Relaxed structures: amorphous Ca70Zr30

A learned potential made each cell by melting and quenching, and DFT then relaxed it at 0 K.

A cell of the glass, with its volume free (Ca70Zr30), relaxed in r2SCAN:
100
Lattice="15.4962 0 0 0 15.4962 0 0 0 15.4962" pbc="T T T"
Ca 9.155 4.147 0.039
Ca 6.785 6.977 0.062
Ca 3.429 0.808 0.289
Zr 0.051 7.372 0.416
Zr 0.419 12.693 0.427
Ca 7.93 10.905 0.475
Ca 9.833 14.291 0.61
Ca 13.255 4.818 0.76
Zr 2.028 10.225 0.921
Zr 10.648 6.926 0.987
Zr 14.565 10.072 1.018
Zr 5.029 9.692 1.08
Zr 11.027 9.791 1.215
Ca 7.108 1.585 1.42
Zr 3.081 7.474 1.647
Ca 3.858 12.716 1.742
Ca 13.418 14.62 1.947
Ca 15.408 2.398 2.088
Ca 4.078 4.284 2.243
Zr 13.369 7.592 2.642
Ca 11.027 2.363 2.691
Zr 0.455 5.855 2.796
Zr 8.713 8.38 2.87
Ca 1.333 14.852 2.938
Zr 12.802 11.389 3.021
Ca 6.932 13.822 2.976
Zr 5.675 7.566 3.193
Zr 0.532 11.643 3.238
Zr 9.646 11.418 3.363
Zr 0.781 8.854 3.502
Ca 7.604 4.816 3.666
Zr 10.754 5.752 3.705
Zr 3.715 9.616 3.697
Zr 6.589 10.432 3.809
Ca 4.404 1.026 4.083
Zr 13.583 4.86 4.273
Zr 11.307 8.862 4.305
Ca 10.626 14.53 4.337
Zr 2.849 6.69 4.413
Ca 1.415 3.646 5.228
Ca 13.838 1.518 5.322
Ca 7.93 1.488 5.389
Zr 14.022 9.934 5.388
Ca 3.968 12.748 5.412
Zr 15.15 7.086 5.49
Ca 14.393 13.399 5.542
Zr 11.537 11.567 5.818
Zr 9.315 7.181 5.902
Zr 8.916 10.005 5.874
Zr 12.202 6.458 6.241
Ca 1.611 0.02 6.422
Ca 10.913 3.422 6.357
Ca 4.98 4.146 6.368
Ca 5.811 8.016 6.419
Ca 7.787 13.166 6.365
Ca 1.71 10.088 6.641
Zr 11.544 9.138 7.368
Ca 5.068 0.16 7.699
Ca 11.624 15.104 7.667
Ca 2.359 6.49 7.966
Ca 14.384 4.355 8.133
Ca 8.197 4.776 8.203
Ca 5.565 10.965 8.546
Ca 14.576 8.244 8.749
Ca 13.885 11.877 8.736
Ca 2.295 2.601 8.763
Ca 9.961 12.001 9.023
Ca 8.545 0.556 9.105
Ca 14.802 0.375 9.309
Ca 2.382 13.212 9.289
Ca 8.595 8.643 9.4
Ca 11.437 6.435 9.607
Ca 5.728 2.809 10.329
Ca 11.281 2.762 10.316
Ca 5.401 6.916 10.278
Ca 2.407 9.54 10.517
Ca 5.973 13.931 10.913
Ca 2.576 4.907 11.444
Ca 12.23 9.829 11.475
Ca 11.825 14.659 11.506
Ca 2.85 0.737 11.976
Ca 14.759 2.949 11.99
Ca 8.261 5.208 11.992
Ca 15.218 13.203 12.023
Ca 14.961 6.738 12.262
Ca 6.02 10.157 12.584
Ca 9.143 12.406 12.674
Ca 8.42 1.204 12.944
Ca 11.708 5.399 13.167
Ca 0.093 10.003 13.46
Ca 3.047 12.399 13.531
Ca 9.571 8.486 13.614
Ca 3.334 7.727 13.837
Ca 5.293 3.709 14.008
Ca 15.485 0.238 14.505
Ca 11.993 1.549 14.453
Ca 12.564 12.175 14.648
Ca 6.223 14.04 14.625
Ca 1.46 4.299 14.917
Zr 12.822 8.102 14.988

A cell of the glass, with its volume free (Ca70Zr30), relaxed in r2SCAN:
100
Lattice="15.4755 0 0 0 15.4755 0 0 0 15.4755" pbc="T T T"
Ca 5.517 1.785 0.048
Ca 4.446 5.339 0.023
Ca 13.19 9.837 0.543
Ca 6.827 8.032 0.933
Ca 4.741 11.297 1.162
Ca 2.38 8.095 1.257
Ca 1.116 11.868 1.697
Ca 7.883 4.179 1.793
Ca 7.533 13.942 1.907
Ca 9.688 10.555 2.066
Ca 10.663 1.005 2.211
Ca 15.425 0.464 2.286
Ca 10.999 6.872 2.268
Ca 1.656 4.174 2.568
Ca 12.919 13.245 2.664
Ca 13.276 3.772 2.896
Ca 3.809 14.876 3.043
Zr 4.677 2.984 3.228
Ca 14.644 7.645 3.334
Zr 5.006 5.683 3.515
Zr 6.991 1.379 3.805
Zr 4.392 8.794 3.852
Ca 7.956 7.358 4.296
Zr 1.53 9.928 4.436
Ca 6.805 11.077 4.512
Zr 3.494 11.794 4.743
Zr 2.26 6.93 4.795
Zr 0.779 13.145 4.802
Ca 9.817 3.499 4.913
Ca 9.612 14.077 5.013
Ca 13.718 10.878 5.322
Ca 12.932 0.678 5.487
Ca 1.286 1.426 5.503
Zr 6.1 14.184 5.533
Zr 4.694 1.294 5.774
Zr 6.416 3.872 5.802
Ca 12.135 6.961 5.941
Zr 3.502 4.212 5.961
Ca 15.207 4.65 5.995
Zr 5.067 6.799 6.029
Ca 10.135 10.088 6.024
Zr 3.133 13.988 6.559
Zr 7.544 1.237 6.658
Zr 0.296 8.458 6.661
Zr 3.271 9.169 6.909
Zr 1.479 11.408 7.267
Ca 8.813 6.424 7.583
Ca 6.724 9.111 7.62
Zr 2.362 6.386 7.828
Zr 4.89 11.96 7.79
Ca 15.306 14.241 7.935
Ca 11.607 3.867 7.951
Ca 8.043 12.702 8.108
Ca 11.939 12.676 8.324
Zr 4.915 2.655 8.398
Ca 10.234 0.412 8.549
Zr 2.668 0.783 8.496
Zr 5.329 5.449 8.46
Zr 5.593 15.034 8.46
Ca 13.127 9.276 8.847
Ca 14.286 1.94 8.962
Ca 14.539 6.07 9.182
Zr 1.258 8.829 9.31
Ca 8.036 3.601 9.351
Ca 1.95 3.695 9.731
Zr 4.207 7.976 9.738
Zr 2.967 13.819 9.752
Ca 9.632 9.716 10.016
Zr 3.097 10.84 10.001
Zr 6.108 10.464 10.541
Ca 15.329 11.815 10.698
Zr 5.544 12.992 10.698
Ca 10.849 6.092 10.835
Ca 7.386 0.824 11.14
Ca 7.192 7.301 11.226
Ca 9.077 13.25 11.452
Ca 12.506 14.673 11.473
Ca 10.965 2.475 11.578
Ca 0.577 0.213 11.703
Ca 4.034 0.833 11.724
Ca 4.835 4.458 11.685
Ca 1.773 6.557 12.107
Ca 14.206 3.948 12.179
Ca 13.571 7.756 12.413
Ca 12.042 10.983 12.449
Ca 3.103 12.354 12.977
Ca 4.489 8.875 13.211
Ca 8.033 4.449 13.427
Ca 0.743 9.752 13.706
Ca 7.805 10.757 13.737
Ca 6.183 13.96 13.974
Ca 10.125 7.934 14.152
Ca 1.712 3.052 14.27
Ca 9.136 0.989 14.41
Ca 14.592 13.168 14.378
Ca 13.368 1.206 14.745
Ca 11.394 4.359 14.95
Ca 10.72 13.253 15.057
Ca 2.413 15.022 15.145
Ca 14.836 6.044 15.422

A cell of the glass, with its volume free (Ca70Zr30), relaxed in r2SCAN:
100
Lattice="15.4618 0 0 0 15.4618 0 0 0 15.4618" pbc="T T T"
Ca 10.918 5.435 0.083
Zr 9.311 8.529 0.103
Ca 1.757 14.075 0.055
Zr 11.809 13.236 0.471
Ca 1.798 4.809 0.659
Ca 11.247 1.287 0.8
Zr 9.001 13.91 0.84
Ca 4.048 10.887 0.86
Zr 7.641 6.402 1.145
Ca 4.395 7.114 1.805
Ca 0.798 8.434 1.784
Zr 9.677 11.215 1.779
Zr 7.127 9.345 2.08
Ca 14.127 11.619 2.069
Zr 6.822 12.439 2.15
Ca 14.242 15.143 2.257
Ca 13.871 3.875 2.449
Ca 5.444 3.517 2.508
Ca 1.813 1.684 2.577
Ca 12.67 7.457 2.739
Ca 4.633 14.929 3.039
Ca 9.829 4.556 3.232
Zr 11.124 13.717 3.165
Ca 8.146 0.52 3.298
Zr 9.484 7.985 3.269
Ca 1.812 12.254 3.528
Zr 11.418 10.673 3.994
Ca 11.678 1.551 4.381
Ca 1.219 5.378 4.479
Zr 8.813 12.711 4.553
Ca 6.679 6.64 4.829
Ca 3.046 8.767 4.786
Zr 8.45 10.003 4.982
Ca 14.675 9.465 5.072
Ca 5.346 11.82 5.113
Ca 15.162 1.706 5.549
Ca 13.66 13.241 5.626
Ca 3.776 2.489 5.752
Zr 11.409 8.552 5.849
Ca 12.846 5.308 6.078
Ca 8.586 3.098 6.197
Ca 2.383 14.555 6.227
Zr 9.699 6.344 6.449
Ca 10.222 14.71 6.691
Ca 6.441 15.058 6.708
Zr 10.609 11.323 6.842
Ca 3.711 5.864 7.347
Ca 1.704 11.068 7.349
Ca 5.489 9.149 7.494
Zr 8.778 8.834 7.689
Zr 7.999 11.817 7.717
Ca 0.09 7.22 7.834
Ca 12.207 2.241 7.967
Zr 7.091 6.185 8.447
Ca 6.146 3.018 8.498
Ca 13.525 10.546 8.472
Ca 0.809 3.346 8.571
Zr 11.497 7.67 8.66
Ca 14.946 14.815 8.79
Zr 9.794 4.815 9.035
Ca 4.711 12.491 9.083
Ca 3.49 0.693 9.305
Ca 9.141 1.297 9.746
Zr 9.945 10.351 9.858
Ca 11.402 13.573 9.934
Ca 3.072 8.58 10.036
Ca 13.178 5.088 10.133
Zr 7.109 9.98 10.222
Zr 8.922 7.417 10.455
Ca 4.007 4.649 10.771
Ca 1.022 12.111 10.926
Zr 7.45 4.787 10.999
Ca 15.046 8.248 11.335
Ca 13.013 1.558 11.408
Zr 6.096 7.384 11.378
Ca 7.828 12.972 11.483
Ca 1.097 0.723 11.93
Ca 6.281 1.546 12.041
Ca 12.561 10.853 12.034
Ca 10.285 3.749 12.325
Ca 0.797 4.518 12.27
Ca 11.447 7.437 12.377
Ca 3.906 13.978 12.453
Ca 4.736 10.59 12.619
Zr 8.869 9.577 12.729
Ca 10.02 15.313 13.298
Ca 13.862 13.913 13.449
Zr 8.137 6.426 13.5
Ca 2.716 7.618 13.706
Ca 5.284 5.076 14.146
Zr 10.19 12.037 14.091
Ca 0.53 10.687 14.279
Ca 3.463 1.897 14.536
Ca 14.319 6.512 14.663
Zr 6.462 8.465 14.654
Ca 14.691 2.147 14.803
Zr 7.547 11.408 14.92
Ca 6.154 14.719 15.121
Ca 7.983 2.819 15.281
Ca 12.353 9.686 15.368

A cell of the glass, with its volume free (Ca70Zr30), relaxed in r2SCAN:
100
Lattice="15.4509 0 0 0 15.4509 0 0 0 15.4509" pbc="T T T"
Ca 9.713 10.099 0.018
Ca 6.036 11.98 0.114
Zr 1.84 4.635 0.222
Ca 10.574 6.172 0.208
Ca 4.889 8.674 0.543
Ca 0.148 14.332 0.595
Zr 2.762 1.053 0.662
Ca 10.342 2.393 0.68
Zr 4.516 3.483 0.94
Ca 12.318 14.724 1.379
Zr 3.567 13.816 1.8
Ca 7.387 6.555 2.013
Ca 13.665 11.187 2.07
Ca 1.648 8.507 2.25
Zr 3.906 5.818 2.3
Ca 14.537 5.811 2.294
Ca 14.185 2.217 2.513
Ca 6.967 14.3 2.694
Ca 11.374 8.474 2.848
Zr 4.372 1.304 2.949
Zr 1.975 3.323 2.936
Ca 7.378 3.121 2.994
Ca 10.194 12.454 3.229
Ca 7.632 9.85 3.422
Zr 4.301 10.966 3.407
Zr 1.542 0.103 3.457
Ca 11.041 4.698 3.943
Ca 1.233 12.025 3.85
Ca 10.225 0.733 4.042
Zr 4.539 7.989 4.093
Zr 1.825 6.01 4.648
Zr 3.925 13.782 4.562
Zr 4.309 4.078 4.732
Ca 13.879 14.367 4.814
Ca 14.461 8.304 5.079
Zr 0.812 2.227 5.627
Ca 7.17 5.942 5.626
Ca 6.928 0.942 5.728
Zr 3.703 1.178 5.675
Zr 14.747 4.846 5.782
Zr 2.48 9.084 5.825
Ca 12.214 11.165 5.867
Ca 7.1 12.719 5.977
Ca 10.397 7.825 6.158
Ca 12.851 2.168 6.263
Zr 3.839 11.591 6.445
Zr 1.615 14.728 6.434
Zr 3.874 6.57 6.792
Ca 6.2 9.189 6.769
Zr 2.32 4.179 7.149
Ca 10.624 14.361 7.178
Ca 0.333 11.524 7.312
Ca 9.294 3.394 7.352
Zr 0.825 6.701 7.508
Zr 4.396 14.396 7.553
Ca 5.441 3.436 7.888
Ca 12.466 5.228 8.342
Zr 2.383 1.344 8.368
Zr 15.354 3.454 8.546
Ca 13.393 8.787 8.574
Ca 9.511 10.781 8.578
Ca 14.644 0.119 8.752
Ca 7.654 0.006 9.119
Ca 2.45 9.221 9.224
Ca 5.749 11.811 9.357
Ca 9.189 7.06 9.456
Ca 12.995 12.339 9.641
Ca 11.431 1.598 9.85
Ca 2.318 13.387 9.882
Ca 5.675 7.753 10.195
Ca 2.817 5.134 10.27
Ca 4.761 1.337 10.901
Ca 7.173 4.3 10.933
Ca 14.587 6.451 11.091
Zr 1.458 2.072 11.211
Ca 10.161 13.595 11.317
Zr 14.256 2.798 11.529
Ca 11.443 9.022 11.887
Ca 15.442 10.57 11.863
Ca 10.898 4.686 12.053
Ca 8.004 10.628 12.121
Ca 15.006 14.612 12.19
Ca 6.383 13.828 12.296
Ca 8.691 1.388 12.513
Ca 4.11 10.445 12.539
Zr 0.938 4.467 12.974
Ca 7.917 7.361 13.323
Ca 12.287 0.84 13.488
Ca 2.961 14.447 13.492
Zr 3.177 2.599 13.697
Ca 4.427 5.712 13.683
Ca 1.593 7.718 13.838
Ca 12.641 12.164 13.934
Zr 0.27 2.007 14.337
Ca 13.563 4.414 14.553
Ca 7.467 4.056 14.682
Ca 13.639 8.41 14.936
Ca 9.253 13.984 15.018
Ca 5.97 0.69 15.199
Ca 1.807 11.29 15.371

A cell of the glass, with its volume free (Ca70Zr30), relaxed in r2SCAN:
100
Lattice="15.5069 0 0 0 15.5069 0 0 0 15.5069" pbc="T T T"
Ca 13.087 13.241 0.225
Ca 15.055 7.683 0.338
Zr 3.392 13.738 0.402
Zr 8.932 1.701 0.536
Ca 6.832 8.833 0.465
Zr 3.93 1.109 0.621
Ca 3.217 8.787 0.669
Ca 8.089 5.012 0.782
Zr 9.723 14.271 0.779
Ca 4.4 4.687 0.938
Ca 10.073 10.647 1.135
Zr 6.43 14.806 1.122
Ca 11.429 7.152 1.344
Ca 12.592 1.26 1.43
Zr 6.395 2.112 2.359
Ca 5.117 11.718 2.363
Ca 0.628 14.139 2.577
Ca 13.493 10.323 2.73
Ca 1.723 2.362 2.824
Ca 1.736 6.228 2.84
Zr 8.323 12.972 2.947
Zr 8.992 0.465 3.089
Zr 3.947 14.952 3.052
Ca 13.96 4.674 3.173
Ca 10.383 3.597 3.389
Ca 1.406 10.351 3.724
Ca 11.67 13.916 3.745
Ca 8.385 7.601 3.776
Zr 6.332 14.787 4.364
Zr 4.683 2.087 4.594
Zr 7.195 4.169 4.587
Zr 4.445 5.143 4.603
Ca 4.489 8.434 4.59
Ca 14.231 1.273 4.782
Ca 12.116 7.286 4.956
Ca 10.604 10.761 5.19
Zr 7.706 1.572 5.346
Ca 6.928 10.958 5.598
Ca 14.641 13.182 5.713
Ca 3.639 12.473 5.771
Ca 0.487 7.054 5.961
Ca 2.087 0.098 6.109
Zr 6.681 6.309 6.44
Ca 1.877 3.672 6.483
Ca 8.772 13.971 6.461
Ca 10.998 1.286 6.56
Ca 9.878 4.937 6.728
Ca 14.053 9.969 6.754
Zr 5.218 3.742 6.963
Ca 13.732 4.057 7.133
Zr 3.918 6.488 7.404
Ca 5.485 0.378 7.485
Ca 9.034 8.424 7.687
Zr 5.594 8.804 8.206
Ca 2.355 9.626 8.185
Ca 11.939 12.616 8.494
Ca 14.089 0.391 8.666
Ca 7.958 2.953 8.669
Ca 12.624 7.096 8.667
Ca 0.816 12.812 8.894
Zr 6.36 6.058 9.284
Ca 7.855 11.591 9.402
Ca 4.57 13.174 9.352
Ca 0.755 6.339 9.638
Ca 2.249 0.718 9.823
Ca 11.709 3.085 10.138
Ca 3.766 4.033 10.06
Ca 9.521 15.18 10.191
Ca 14.313 9.94 10.391
Ca 9.615 5.973 10.509
Zr 4.181 7.535 10.54
Zr 7.029 8.475 10.84
Ca 10.659 9.669 10.804
Zr 4.788 10.526 11.091
Ca 6.04 0.995 11.174
Ca 15.141 2.965 11.628
Ca 14.028 13.417 11.904
Zr 6.826 13.071 12.257
Ca 13.399 6.543 12.369
Ca 1.714 9.628 12.359
Ca 2.422 13.385 12.395
Ca 8.814 3.015 12.689
Ca 6.116 5.543 12.834
Zr 7.339 10.417 12.845
Ca 10.189 12.544 13.008
Zr 4.792 8.625 13.194
Ca 3.147 2.336 13.254
Ca 2.194 6.1 13.317
Ca 11.762 0.628 13.365
Ca 9.488 7.683 13.694
Zr 5.11 14.76 13.785
Zr 8.169 15.256 13.921
Ca 12.893 9.946 13.971
Zr 4.691 11.541 14.098
Ca 0.503 0.171 14.71
Ca 11.69 4.213 14.69
Zr 6.284 1.957 14.796
Zr 7.501 12.444 15.156
Ca 0.016 3.875 15.364
Ca 0.862 11.481 15.366

A cell of the glass, with its volume free (Ca70Zr30), relaxed in r2SCAN:
100
Lattice="15.5174 0 0 0 15.5174 0 0 0 15.5174" pbc="T T T"
Ca 8.876 9.108 0.221
Ca 5.752 3.673 0.465
Ca 8.793 1.683 0.849
Ca 8.911 13.204 0.881
Ca 8.966 5.589 1.161
Ca 3.152 8.833 1.265
Ca 12.116 11.346 1.383
Ca 2.698 12.841 1.383
Ca 12.02 15.484 1.695
Ca 2.89 1.436 1.858
Zr 5.998 7.087 1.922
Ca 11.941 3.806 2.058
Ca 6.475 10.428 2.508
Ca 12.112 7.644 2.558
Ca 15.425 9.789 2.733
Ca 0.013 5.766 2.891
Ca 5.855 14.316 2.907
Ca 14.86 13.317 3.037
Ca 14.971 1.837 3.267
Ca 3.577 5.143 3.252
Zr 6.903 5.089 3.609
Zr 8.352 7.716 3.702
Zr 9.896 10.145 3.754
Zr 9.174 15.386 3.876
Zr 8.834 2.969 4.055
Zr 8.55 12.601 4.273
Zr 11.412 13.05 4.287
Ca 5.709 2.017 4.703
Zr 11.478 1.761 4.752
Zr 10.199 5.617 4.828
Zr 5.693 7.636 4.858
Ca 4.02 11.238 4.92
Zr 12.866 10.717 4.977
Zr 13.132 5.039 5.128
Ca 2.187 8.095 5.144
Ca 2.401 14.65 5.151
Zr 13.395 15.078 5.401
Zr 14.081 7.93 5.469
Zr 7.413 10.239 5.625
Ca 1.987 2.562 5.926
Zr 11.038 8.298 5.912
Zr 13.96 2.501 6.304
Zr 7.816 4.511 6.411
Ca 0.314 11.611 6.372
Zr 8.87 1.408 6.491
Zr 10.283 14.436 6.524
Ca 6.4 13.899 6.648
Zr 10.305 11.174 6.691
Zr 8.093 7.673 6.813
Zr 11.164 3.716 6.999
Ca 4.407 5.261 7.035
Ca 0.302 5.495 7.254
Zr 12.689 12.932 7.291
Zr 12.004 0.963 7.629
Zr 13.119 9.768 7.658
Zr 12.709 6.552 7.808
Ca 4.888 8.763 7.837
Zr 9.827 5.979 8.119
Ca 15.319 15.372 8.057
Ca 5.968 2.045 8.444
Ca 1.138 8.676 8.753
Zr 10.598 8.674 8.871
Ca 3.338 11.924 8.852
Ca 7.758 10.966 8.97
Ca 8.777 14.579 9.39
Ca 3.156 15.44 9.493
Ca 13.606 3.23 9.569
Ca 2.048 3.214 9.709
Ca 9.522 2.719 9.848
Ca 7.005 5.858 9.813
Ca 11.307 11.606 10.245
Ca 15.063 12.187 10.464
Ca 12.054 15.11 10.529
Ca 13.759 8.487 10.868
Ca 11.477 5.743 10.954
Ca 3.529 6.282 11.059
Ca 5.841 13.77 11.293
Ca 5.357 9.766 11.353
Ca 15.271 0.572 11.786
Ca 8.937 8.232 11.828
Ca 5.711 2.647 12.019
Ca 15.4 5.366 12.063
Ca 2.003 9.342 12.716
Ca 8.697 11.908 12.797
Ca 2.5 13.443 12.835
Ca 8.838 0.26 12.937
Ca 8.698 4.402 13.238
Ca 2.56 2.044 13.499
Ca 12.056 2.275 13.476
Ca 11.935 9.759 13.609
Ca 12.136 13.68 13.803
Ca 5.922 7.232 14.047
Ca 11.975 6.065 14.449
Ca 5.413 11.31 14.656
Ca 15.218 11.577 14.67
Ca 5.496 15.26 14.816
Ca 2.7 5.608 14.959
Ca 15.042 7.772 15.087
Ca 15.06 3.543 15.332
Ca 15.423 15.287 15.372
